Relaxed structures: P63/mmc MnAs(10-10) on R32 Ni3S2(10-11)

3 cells of MnAs(10-10) on 4 of Ni3S2(10-11), with [0001] along [1-210]; the film is strained by +2.0% and −0.5% in the plane and −0.8% along its normal. The learned potential PET-MAD placed the film on the substrate, for up to three pairs of terminations. DFT then relaxed up to 6 Å on each side of the interface, with the rest of the substrate held and the rest of the film rigid, and the same atoms of each slab alone.

The interface (24 As, 24 Mn, 36 Ni and 24 S atoms), relaxed in r2SCAN+rVV10:
108
Lattice="-3.9824 4.0212 0 -8.1207 -8.0423 0 0 0 38.4" pbc="T T F"
S -7.105 -6.992 7.43
S -7.066 -2.97 7.43
S -3.045 -2.97 7.43
S -3.006 1.051 7.43
Ni -9.087 -3.802 7.563
Ni -5.066 -3.802 7.563
Ni -5.027 0.219 7.563
Ni -1.005 0.219 7.563
Ni -11.044 -4.97 8.423
Ni -7.023 -4.97 8.423
Ni -6.984 -0.949 8.423
Ni -2.962 -0.949 8.423
Ni -8 -6.933 9.521
S -9.02 -4.945 9.454
S -4.999 -4.945 9.454
Ni -7.96 -2.912 9.521
Ni -3.939 -2.912 9.521
S -4.96 -0.923 9.454
S -0.939 -0.923 9.454
Ni -3.9 1.109 9.521
Ni -9.048 -3.977 11.453
Ni -5.027 -3.977 11.453
S -11.036 -2.979 11.498
S -7.015 -2.979 11.498
Ni -4.988 0.044 11.453
Ni -0.967 0.044 11.453
S -6.976 1.042 11.498
S -2.955 1.042 11.498
Ni -11.048 -5.009 12.477
Ni -7.027 -5.009 12.477
Ni -6.988 -0.988 12.477
Ni -2.966 -0.988 12.477
S -4.947 3.052 13.449
Ni -8.053 -6.955 13.492
S -9.051 -4.958 13.451
Ni -4.01 -2.998 13.531
S -9.012 -0.979 13.456
S -4.988 -0.981 13.487
Ni -3.982 1.043 13.47
Ni -8.065 -2.985 13.559
Ni -0.952 0.04 15.407
S -7.133 -6.867 15.518
Ni -5.123 -4.164 15.496
S -7.016 -2.988 15.498
Ni -5.058 0.022 15.466
S -3.024 0.939 15.463
S -7.08 0.899 15.585
Ni -9.082 -3.416 15.966
Ni -11.004 -5.054 16.389
Ni -2.967 -1.057 16.477
Ni -7.015 -1.106 16.573
Ni -7.205 -4.954 16.686
S -4.883 2.999 17.294
Ni -4.329 -3.049 17.533
Ni -8.037 -7.133 17.619
S -9.209 -5.298 17.593
Ni -4.021 0.978 17.568
Ni -9.07 -1.461 17.8
S -6.297 -3.725 18.357
S -3.945 -1.096 18.409
As -7.169 -0.565 19.032
As -10.06 -3.008 19.159
As -4.375 2.023 19.615
Mn -10.028 -5.427 20.004
Mn -7.564 -2.84 20.183
Mn -2.896 -2.188 20.244
Mn -8.232 -7.576 20.307
Mn -5.495 -4.795 20.318
Mn -4.982 -0.265 20.344
As -7.848 -5.182 21.277
As -2.511 0.242 21.255
As -5.204 -2.542 21.367
As -11.169 -4.55 22.388
As -8.515 -1.862 22.385
As -5.886 0.856 22.427
Mn -1.459 -0.808 23.428
Mn -3.473 1.172 23.45
Mn -6.892 -6.207 23.451
Mn -8.865 -4.185 23.462
Mn -4.211 -3.53 23.495
Mn -6.182 -1.5 23.467
As -9.242 -6.532 24.526
As -6.535 -3.852 24.526
As -3.828 -1.171 24.526
As -9.88 -3.181 25.595
As -7.173 -0.501 25.595
As -4.466 2.18 25.595
Mn -8.246 -7.538 26.665
Mn -10.237 -5.527 26.665
Mn -5.539 -4.857 26.665
Mn -7.53 -2.846 26.665
Mn -2.832 -2.176 26.665
Mn -4.824 -0.166 26.665
As -7.888 -5.192 27.734
As -5.182 -2.511 27.734
As -2.475 0.17 27.734
As -11.233 -4.522 28.804
As -8.526 -1.841 28.804
As -5.819 0.84 28.804
Mn -6.893 -6.197 29.873
Mn -8.884 -4.187 29.873
Mn -4.186 -3.517 29.873
Mn -6.177 -1.506 29.873
Mn -1.479 -0.836 29.873
Mn -3.47 1.175 29.873
As -9.242 -6.532 30.943
As -6.535 -3.852 30.943
As -3.828 -1.171 30.943

The strained slab of P63/mmc MnAs(10-10) alone (24 As and 24 Mn atoms), relaxed in r2SCAN+rVV10:
48
Lattice="-3.9824 4.0212 0 -8.1207 -8.0423 0 0 0 25.6" pbc="T T F"
As -9.885 -3.231 6.949
As -7.178 -0.55 6.949
As -4.471 2.131 6.949
Mn -8.21 -7.628 8.026
Mn -10.284 -5.534 8.028
Mn -5.503 -4.948 8.026
Mn -7.577 -2.853 8.028
Mn -2.796 -2.267 8.026
Mn -4.87 -0.172 8.028
As -7.894 -5.241 8.95
As -5.187 -2.56 8.95
As -2.48 0.12 8.95
As -11.239 -4.571 10.205
As -8.532 -1.89 10.205
As -5.825 0.791 10.205
Mn -6.906 -6.239 11.186
Mn -8.883 -4.243 11.185
Mn -4.199 -3.558 11.186
Mn -6.176 -1.562 11.185
Mn -1.492 -0.877 11.186
Mn -3.469 1.118 11.185
As -9.248 -6.582 12.265
As -6.541 -3.901 12.265
As -3.834 -1.22 12.265
As -9.886 -3.231 13.335
As -7.179 -0.55 13.335
As -4.472 2.131 13.335
Mn -8.252 -7.587 14.404
Mn -10.243 -5.576 14.404
Mn -5.545 -4.906 14.404
Mn -7.537 -2.895 14.404
Mn -2.838 -2.225 14.404
Mn -4.83 -0.215 14.404
As -7.894 -5.241 15.474
As -5.188 -2.56 15.474
As -2.481 0.121 15.474
As -11.239 -4.571 16.543
As -8.532 -1.89 16.543
As -5.825 0.791 16.543
Mn -6.899 -6.246 17.613
Mn -8.89 -4.236 17.613
Mn -4.192 -3.566 17.613
Mn -6.183 -1.555 17.613
Mn -1.485 -0.885 17.613
Mn -3.476 1.126 17.613
As -9.248 -6.582 18.683
As -6.541 -3.901 18.683
As -3.834 -1.22 18.683
